Relaxed structures: amorphous Ge28Sb27Te39Se6

A learned potential made each cell by melting and quenching, and DFT then relaxed it at 0 K.

A cell of the glass, with its volume free (Ge27Sb26Se6Te38), relaxed in r2SCAN+rVV10:
97
Lattice="14.5592 0 0 0 14.5592 0 0 0 14.5592" pbc="T T T"
Sb 4.075 12.733 0.036
Ge 0.146 10.994 0.214
Sb 0.345 0.29 0.523
Te 7.741 12.06 0.471
Sb 3.9 2.388 0.715
Sb 14.406 4.325 0.659
Ge 5.482 6.292 0.668
Ge 7.691 2.667 0.84
Ge 11.798 1.534 0.854
Sb 11.304 13.123 0.94
Te 2.374 10.193 1.449
Ge 6.454 9.797 1.569
Te 11.464 6.285 1.685
Ge 13.625 8.097 1.701
Ge 10.779 10.528 1.819
Te 7.561 5.124 1.961
Te 2.653 0.103 2.133
Ge 3.493 6.882 2.135
Te 13.796 12.807 2.29
Te 9.773 2.133 2.491
Te 6.076 1.518 2.605
Te 13.746 2.33 2.609
Te 8.828 8.885 2.694
Te 3.133 4.274 2.873
Ge 9.698 13.995 2.917
Se 12.609 9.757 3.255
Te 0.22 6.552 3.775
Te 5.755 7.275 3.843
Ge 5.738 4.114 3.897
Sb 7.386 12.992 3.899
Ge 12.161 6.021 4.285
Ge 3.955 10.32 4.502
Sb 8.256 10.481 4.978
Se 1.48 10.302 5.206
Te 11.047 14.09 5.194
Te 0.703 0.294 5.346
Ge 11.414 3.872 5.533
Sb 11.299 8.162 5.777
Ge 10.818 11.185 5.843
Ge 0.829 7.994 5.897
Ge 4.77 8.388 6.015
Te 4.782 12.487 6.01
Sb 7.712 5.513 6.058
Te 4.125 2.222 6.547
Sb 8.436 14.19 6.479
Te 13.855 3.727 6.744
Te 2.905 6.672 6.768
Sb 10.326 5.822 7.235
Ge 1.243 11.783 7.234
Sb 2.649 14.151 7.283
Sb 13.441 0.453 7.521
Te 6.775 7.757 7.585
Sb 13.467 8.171 7.706
Te 9.185 11.928 8.033
Te 13.338 11.998 7.978
Ge 7.582 3.814 8.169
Te 9.75 2.329 8.281
Ge 2.12 3.12 8.53
Ge 5.785 2.18 8.561
Ge 13.118 5.494 8.577
Sb 5.113 11.22 8.594
Te 2.392 10.86 9.421
Te 0.898 0.83 9.533
Te 6.989 0.14 9.696
Sb 1.693 7.942 9.708
Ge 10.942 4.349 9.85
Sb 10.767 9.749 9.984
Te 7.28 5.449 10.171
Ge 4.728 13.388 10.204
Te 4.147 2.997 10.435
Te 0.538 5.19 10.468
Sb 11.042 0.346 10.813
Sb 11.42 7.048 10.901
Te 4.216 7.438 10.856
Te 8.242 9.137 11.22
Te 12.731 2.559 11.425
Ge 3.239 0.548 11.65
Sb 0.275 9.331 11.914
Sb 9.026 4.343 12.044
Te 5.14 11.424 11.985
Te 12.88 13.045 11.965
Ge 10.932 11.289 12.205
Ge 3.139 5.284 12.328
Sb 8.272 12.13 12.268
Sb 13.754 6.76 12.572
Ge 7.34 2.289 12.797
Te 9.357 0.421 13.102
Sb 9.452 7.211 13.053
Te 1.631 12.905 13.156
Sb 2.903 8.953 13.267
Se 5.05 0.379 13.378
Te 1.47 2.751 13.452
Se 5.288 4.618 13.523
Sb 11.855 3.821 13.903
Te 11.557 9.465 14.022
Se 6.36 8.271 14.144
Se 2.116 6.653 14.218

A cell of the glass, with its volume free (Ge29Sb28Se6Te40), relaxed in r2SCAN+rVV10:
103
Lattice="14.8105 0 0 0 14.8105 0 0 0 14.8105" pbc="T T T"
Ge 1.964 1.023 0.314
Sb 8.046 0.301 0.595
Te 4.685 6.543 0.608
Te 9.314 9.85 0.822
Se 10.461 3.622 1.188
Sb 2.38 11.789 1.199
Sb 5.831 2.13 1.269
Ge 11.505 7.476 1.312
Sb 6.4 12.322 1.338
Ge 13.196 13.431 1.397
Te 2.592 3.6 1.593
Te 13.365 5.325 1.774
Sb 7.104 6.143 1.949
Ge 11.733 10.675 1.859
Sb 0.209 7.653 2.036
Te 5.03 9.985 2.363
Sb 13.812 1.169 2.497
Ge 5.265 14.603 2.492
Ge 11.245 1.969 2.733
Te 2.666 14.336 2.807
Sb 9.631 14.652 2.977
Sb 7.623 8.827 3.136
Ge 13.215 9.22 3.35
Te 14.723 11.482 3.52
Te 10.325 7.102 3.783
Sb 3.251 4.403 4.157
Te 6.096 4.6 4.159
Te 2.103 7.109 4.157
Te 10.574 11.484 4.291
Ge 12.673 5.459 4.422
Ge 3.347 11.672 4.654
Se 11.054 3.39 4.764
Ge 5.993 14.711 4.841
Ge 13.6 0.149 4.918
Ge 12.878 12.588 5.149
Te 8.324 0.938 5.203
Te 0.087 3.664 5.218
Ge 11.624 9.086 5.414
Te 5.883 12.201 5.537
Sb 1.267 0.582 5.941
Te 6.416 7.632 5.981
Ge 12.811 2.205 6.057
Sb 3.275 9.292 6.099
Te 4.574 1.381 6.458
Ge 8.183 5.55 6.574
Te 13.951 7.499 6.84
Te 1.959 12.758 6.831
Ge 0.73 9.608 7.014
Ge 0.862 5.438 7.167
Se 8.763 10.424 7.345
Sb 13.19 10.989 7.268
Te 10.487 6.674 7.731
Sb 4.054 6.118 7.809
Ge 4.42 13.761 7.78
Te 11.087 14.007 7.931
Ge 6.978 9.068 8.091
Se 0.379 0.866 8.465
Ge 13.294 2.37 8.496
Te 4.706 10.387 8.617
Te 9.344 2.987 8.727
Se 3.008 3.719 8.694
Te 6.541 5.017 8.718
Te 7.167 13.873 8.798
Se 14.12 4.6 8.992
Ge 1.237 9.249 9.424
Sb 9.293 11.871 9.445
Sb 13.355 12.839 9.488
Sb 5.102 2.325 10.01
Sb 3.616 8.091 10.118
Sb 9.595 0.539 10.187
Ge 9.692 6.876 10.175
Ge 7.575 8.122 10.311
Te 11.928 10.424 10.312
Te 3.457 14.771 10.293
Ge 12.057 1.737 10.581
Sb 14.234 7.743 10.719
Sb 1.341 3.568 10.808
Ge 9.579 4.524 10.847
Te 1.271 11.512 10.806
Ge 5.825 13.459 11.132
Te 7.784 10.414 11.53
Sb 5.915 6.643 11.769
Te 11.902 3.972 11.932
Te 1.509 6.182 11.914
Sb 13.918 0.435 12.01
Te 6.952 0.926 12.112
Te 11.151 7.499 12.341
Te 3.98 3.602 12.408
Ge 0.159 9.722 12.495
Ge 4.094 9.945 12.538
Ge 10.731 10.491 12.823
Te 9.949 13.198 12.767
Te 7.87 4.562 12.894
Sb 4.425 1.121 13.745
Te 0.043 2.493 13.766
Sb 6.069 8.538 13.919
Sb 9.878 2.099 13.987
Sb 11.896 14.76 14.022
Te 13.16 10.649 14.149
Te 4.441 12.476 14.057
Te 2.147 9.105 14.164
Sb 9.219 6.988 14.425
Te 0.585 13.408 14.503

A cell of the glass, with its volume free (Ge27Sb26Se6Te38), relaxed in r2SCAN+rVV10:
97
Lattice="14.5659 0 0 0 14.5659 0 0 0 14.5659" pbc="T T T"
Ge 1.213 2.719 0.156
Sb 7.7 14.336 0.237
Te 12.179 3.774 0.303
Te 3.809 3.462 0.477
Te 1.064 10.766 0.765
Sb 6.274 6.265 0.914
Te 12.477 7.816 0.864
Ge 12.872 10.567 1.097
Te 10.209 12.427 1.251
Sb 11.097 0.572 1.395
Ge 8.917 6.641 1.548
Se 1.396 0.58 1.559
Ge 5.227 8.666 1.609
Sb 1.08 7.702 1.894
Ge 3.9 0.899 1.952
Ge 7.198 10.116 2.131
Ge 9.358 8.967 2.678
Te 4.23 12.759 3.05
Sb 12.527 5.147 3.109
Te 7.102 0.062 3.182
Te 1.089 5.119 3.334
Sb 13.252 0.211 3.403
Te 9.445 4.745 3.387
Sb 2.107 10.976 3.438
Te 5.677 5.163 3.538
Sb 3.461 8.384 3.584
Ge 10.241 11.351 3.71
Ge 7.764 12.036 3.683
Te 13.125 10.946 3.815
Sb 9.7 1.316 3.941
Ge 14.164 8.547 4.111
Te 3.641 2.025 4.549
Te 12.591 2.687 4.731
Ge 8.067 8.471 4.758
Ge 7.713 6.023 4.943
Ge 1.222 1.027 5.236
Ge 5.758 9.486 5.205
Te 11.234 13.767 5.208
Te 12.345 7.044 5.29
Ge 4.306 14.026 5.565
Se 6.578 11.778 5.853
Sb 0.739 5.802 6.172
Te 1.193 8.645 6.263
Te 9.915 9.672 6.415
Te 1.782 13.051 6.409
Te 3.6 5.609 6.542
Te 7.688 2.487 6.901
Sb 7.146 5.175 7.383
Te 1.051 2.522 7.541
Te 11.355 4.444 7.703
Te 5.721 8.722 7.778
Ge 10.232 1.995 7.861
Ge 8.028 11.085 7.97
Te 9.266 13.46 7.969
Sb 3.812 2.984 8.059
Te 13.185 11.205 8.099
Ge 9.499 6.034 8.512
Ge 10.667 8.262 8.546
Sb 4.365 11.103 8.646
Ge 3.595 7.193 8.715
Sb 13.398 8.485 8.823
Sb 1.649 14.382 9.007
Te 4.416 0.245 9.366
Te 12.843 0.177 9.665
Te 0.956 5.609 9.834
Sb 2.308 9.52 9.95
Sb 7.735 14.456 10.069
Se 9.123 2.283 10.158
Se 5.12 5.981 10.211
Te 9.817 10.002 10.347
Sb 3.268 4.237 10.677
Se 8.667 5.979 10.828
Sb 7.314 8.691 10.793
Te 6.2 11.531 10.79
Sb 13.274 12.18 10.812
Se 12.165 4.986 11.095
Te 1.608 12.189 11.058
Te 13.652 8.89 11.7
Ge 12.993 1.424 12.105
Sb 4.191 8.789 12.106
Ge 10.313 1.614 12.222
Te 1.754 1.465 12.262
Ge 10.569 6.23 12.302
Ge 0.325 6.499 12.316
Te 9.443 13.632 12.274
Sb 4.575 1.966 12.685
Ge 13.809 4.127 12.726
Sb 10.812 8.789 13.113
Te 2.709 6.849 13.502
Sb 7.846 8.341 13.553
Te 13.305 13.787 13.68
Te 8.408 2.803 13.829
Te 4.937 13.991 13.856
Ge 1.482 13.69 13.994
Sb 7.247 11.066 14.203
Ge 9.882 5.043 14.346
Sb 4.387 10.52 14.401

A cell of the glass, with its volume free (Ge29Sb28Se6Te40), relaxed in r2SCAN+rVV10:
103
Lattice="14.8158 0 0 0 14.8158 0 0 0 14.8158" pbc="T T T"
Te 4.771 0.633 0.114
Sb 10.35 7.284 0.092
Te 0.791 5.756 0.239
Sb 4.798 10.642 0.422
Sb 11.27 10.767 0.399
Te 12.019 13.434 0.525
Sb 7.682 10.473 0.607
Sb 1.166 10.283 0.792
Ge 7.256 4.308 0.958
Ge 9.656 14.797 1.24
Ge 3.083 5.237 1.478
Ge 7.519 1.889 1.752
Te 12.072 6.034 1.921
Sb 14.569 3.591 1.992
Te 7.076 6.532 2.362
Sb 2.494 2.731 2.529
Sb 2.499 14.264 2.601
Te 3.249 7.547 2.744
Sb 13.802 8.111 2.886
Te 9.753 3.012 2.971
Se 5.804 13.05 3.04
Sb 3.629 11.482 3.285
Te 14.724 11.365 3.355
Te 13.285 0.841 3.54
Te 5.558 2.489 3.561
Sb 11.709 12.514 3.673
Ge 7.829 11.705 3.909
Te 9.334 14.202 3.852
Sb 1.013 6.39 4.088
Te 6.025 9.394 4.117
Sb 10.375 9.764 4.087
Sb 9.253 6.251 4.172
Sb 4.523 0.055 4.59
Sb 0.464 13.915 4.596
Sb 8.232 3.793 5.229
Ge 12.688 8.786 5.219
Te 1.772 2.345 5.329
Te 12.369 4.412 5.522
Te 4.456 5.4 5.68
Te 3.21 11.812 6.097
Ge 13.299 1.774 6.283
Te 8.083 7.725 6.359
Te 1.211 7.931 6.454
Ge 14.019 10.554 6.524
Ge 9.907 10.684 6.611
Te 7.752 12.244 6.597
Te 11.95 12.448 6.591
Ge 12.411 6.798 6.731
Sb 5.383 10.127 6.701
Ge 3.872 7.731 6.861
Ge 10.235 3.598 6.979
Ge 3.014 3.848 7.146
Te 10.889 1.168 7.475
Te 6.561 1.879 7.666
Ge 10.214 7.147 7.829
Se 3.49 14.764 7.883
Sb 6.775 4.704 8.438
Ge 13.969 6.199 8.623
Te 14.47 13.614 8.616
Ge 4.074 2.129 8.698
Se 0.457 2.337 8.725
Ge 1.189 4.644 8.731
Ge 13.127 9.86 8.853
Sb 10.395 9.525 9.027
Sb 9.653 4.98 9.24
Te 4.163 7.389 9.498
Ge 2.058 13.865 9.534
Sb 6.737 8.696 9.617
Se 12.591 4.443 9.86
Ge 7.576 0.571 9.963
Se 14.333 8.096 10.014
Te 2.904 11.472 9.988
Te 8.766 13.049 10.047
Sb 13.497 11.858 10.674
Ge 8.999 2.442 10.771
Ge 14.667 2.054 11.03
Se 5.603 14.809 11.133
Ge 4.564 2.165 11.227
Te 6.694 3.9 11.185
Te 2.097 5.095 11.187
Sb 6.045 10.998 11.312
Te 12.483 0.631 11.422
Te 1.846 0.391 11.756
Ge 1.094 11.275 11.88
Te 7.708 7.372 11.958
Ge 12.561 4.613 12.268
Te 10.503 10.541 12.337
Te 11.785 7.068 12.44
Ge 9.951 13.507 12.513
Ge 0.144 3.976 12.682
Te 1.819 8.844 12.704
Ge 8.004 9.851 12.8
Sb 4.637 8.881 12.938
Te 8.865 1.374 13.181
Ge 3.398 2.512 13.539
Sb 11.723 2.26 13.627
Sb 4.213 12.973 13.573
Te 9.217 4.856 14.092
Sb 1.359 12.786 14.143
Te 13.632 9.631 14.182
Te 4.914 4.864 14.376
Te 7.935 13.156 14.482
Te 14.675 1.898 14.553

A cell of the glass, with its volume free (Ge27Sb26Se6Te38), relaxed in r2SCAN+rVV10:
97
Lattice="14.5278 0 0 0 14.5278 0 0 0 14.5278" pbc="T T T"
Te 8.141 4.895 0.34
Te 9.255 13.224 0.359
Ge 11.925 13.592 0.362
Ge 7.25 10.444 0.493
Se 0.74 14.242 0.547
Ge 12.359 11.157 0.801
Te 14.211 7.938 0.925
Sb 0.475 10.65 1.09
Ge 5.228 13.495 1.137
Ge 6.049 8.383 1.337
Ge 9.398 6.964 1.508
Ge 13.356 1.064 1.584
Te 0.817 3.426 1.66
Te 6.473 1.474 1.839
Se 4.536 4.65 2.017
Sb 2.328 6.216 2.014
Te 3.628 8.863 2.078
Ge 3.301 2.466 2.541
Te 10.348 2.202 2.644
Te 11.381 5.76 2.617
Se 6.532 11.712 2.583
Te 10.943 10.017 2.672
Te 3.28 13.396 3.011
Ge 7.47 7.388 3.066
Ge 12.699 8.003 3.152
Ge 8.364 0.605 3.513
Ge 8.553 12.479 3.859
Te 7.284 5.115 4.292
Te 12.69 13.548 4.304
Te 0.52 10.483 4.585
Te 13.636 4.224 4.733
Ge 0.244 7.778 4.731
Sb 5.339 14.455 4.652
Te 8.066 9.044 4.934
Sb 0.566 1.633 4.96
Sb 10.738 3.06 5.305
Sb 2.943 3.181 5.283
Te 7.862 1.997 5.754
Te 2.989 6.872 5.819
Sb 4.02 9.519 6.028
Ge 13.083 11.553 6.01
Ge 11.825 0.707 6.128
Te 6.899 12.501 6.11
Te 2.081 13.557 6.151
Sb 10.899 7.694 6.288
Sb 10.605 10.574 6.406
Sb 5.87 5.669 6.7
Sb 3.951 1.022 6.901
Te 13.705 7.812 7.25
Sb 6.431 8.436 7.363
Se 10.31 13.827 7.385
Sb 13.533 4.854 7.517
Sb 13.859 1.703 7.621
Ge 7.907 0.042 7.698
Te 8.256 4.794 8.16
Te 2.448 10.272 8.308
Ge 0.738 14.047 8.31
Sb 1.714 4.281 8.365
Ge 2.262 7.047 8.567
Te 13.612 12.084 8.56
Sb 9.731 7.74 8.989
Te 10.508 10.507 9.255
Te 10.924 2.77 9.374
Ge 11.38 0.063 9.731
Te 4.795 7.242 9.774
Te 5.901 11.552 9.897
Sb 6.173 1.827 10.224
Te 2.511 14.032 10.187
Te 12.128 6.681 10.324
Ge 4.06 9.745 10.291
Te 0.187 3.56 10.694
Te 3.921 3.411 10.785
Sb 7.237 4.532 10.758
Sb 13.678 9.249 11.042
Te 8.994 14.244 10.976
Te 1.076 7.285 11.54
Ge 1.864 1.66 11.568
Sb 9.654 3.328 11.782
Te 7.9 8.189 12.17
Ge 6.458 12.448 12.299
Te 12.771 13.376 12.308
Ge 8.933 11.942 12.445
Ge 6.012 0.432 12.539
Ge 10.963 5.614 12.503
Sb 3.09 9.094 12.742
Te 1.048 11.1 12.79
Ge 14.459 0.809 13.086
Te 11.577 9.801 13.073
Ge 10.021 7.651 13.679
Te 3.736 1.011 13.84
Sb 12.246 2.237 13.751
Sb 4.443 3.915 13.805
Se 12.815 4.783 13.801
Sb 6.164 6.633 13.821
Sb 1.74 4.967 13.946
Se 5.098 11.162 13.857
Sb 8.15 1.264 14.039

A cell of the glass, with its volume free (Ge29Sb28Se6Te40), relaxed in r2SCAN+rVV10:
103
Lattice="14.7785 0 0 0 14.7785 0 0 0 14.7785" pbc="T T T"
Te 6.193 7.442 0.067
Sb 0.006 12.785 0.136
Ge 5.197 9.942 0.162
Ge 2.927 13.843 0.324
Te 5.819 0.024 0.391
Ge 7.658 4.444 0.727
Te 9.978 5.949 0.694
Te 13.498 3.544 0.769
Ge 10.112 1.818 1.016
Ge 1.965 3.168 1.509
Te 13.618 7.353 1.723
Te 11.456 11.129 1.7
Ge 1.565 7.148 1.871
Te 4.549 3.675 2.167
Se 8.289 2.643 2.294
Te 11.765 0.34 2.405
Sb 14.423 11.087 2.46
Ge 6.816 6.431 2.556
Ge 4.861 10.4 2.765
Te 2.757 11.966 2.787
Te 8.704 8.425 3.046
Se 6.769 11.993 3.094
Te 0.94 0.475 3.19
Ge 13.711 2.31 3.52
Te 11.319 4.384 4.008
Te 4.593 7.019 4.015
Te 4.176 14.771 4.09
Te 0.794 4.293 4.22
Sb 13.451 6.205 4.326
Sb 14.149 13.238 4.425
Te 8.522 0.141 4.552
Ge 10.859 7.612 4.601
Ge 8.358 10.605 4.551
Sb 5.403 2.513 4.686
Te 1.617 9.309 4.791
Ge 6.333 13.519 4.97
Ge 4.555 9.472 5.131
Te 12.186 9.978 5.214
Te 10.415 12.905 5.156
Te 7.749 4.689 5.471
Ge 0.944 11.625 6.009
Sb 3.602 4.403 6.091
Te 13.197 1.809 6.189
Se 6.862 9.832 6.401
Ge 10.909 4.392 6.692
Sb 1.012 7.421 6.836
Te 3.232 12.594 6.812
Ge 12.395 14.123 7.04
Sb 8.811 2.372 7.139
Sb 5.855 5.962 7.137
Te 9.801 6.93 7.085
Ge 6.744 12.187 7.12
Ge 13.575 8.953 7.22
Te 6.173 0.943 7.499
Ge 9.211 12.513 7.526
Sb 1.683 0.85 7.759
Te 13.278 5.151 7.982
Te 14.369 11.219 8.254
Sb 3.356 8.351 8.448
Ge 12.017 7.467 8.473
Sb 2.63 3.45 8.638
Te 10.145 14.659 8.7
Te 10.094 10.413 8.757
Te 13.991 0.572 9.183
Ge 5.015 2.465 9.284
Ge 6.461 4.42 9.257
Se 8.73 3.739 9.378
Ge 5.713 12.094 9.429
Ge 3.268 12.188 9.397
Te 6.163 9.601 10.093
Sb 12.336 3.372 10.199
Sb 1.935 10.053 10.357
Sb 2.629 14.569 10.361
Sb 3.378 6.572 10.851
Te 0.129 7.087 10.86
Sb 6.966 13.955 10.954
Sb 12.147 7.911 11.144
Ge 4.957 0.939 11.204
Ge 8.852 10.709 11.26
Sb 0.085 13.784 11.434
Sb 0.131 3.336 11.531
Te 6.027 5.625 11.487
Se 9.091 8.282 11.764
Te 11.345 0.805 11.913
Te 11.213 5.323 11.961
Sb 4.09 9.112 12.123
Te 11.566 11.465 12.234
Te 8.005 2.838 12.97
Se 3.627 12.416 13.081
Ge 5.945 12.985 13.232
Sb 14.081 1.203 13.305
Sb 14.336 5.474 13.41
Sb 14.677 10.342 13.356
Sb 5.163 2.312 13.535
Sb 9.152 0.347 13.746
Te 2.203 1.514 13.949
Ge 8.855 8.393 14.223
Sb 11.984 9.423 14.189
Te 7.551 11.189 14.286
Ge 11.139 3.717 14.46
Te 2.208 5.325 14.63
Te 2.028 9.052 14.702
Sb 11.852 13.321 14.688
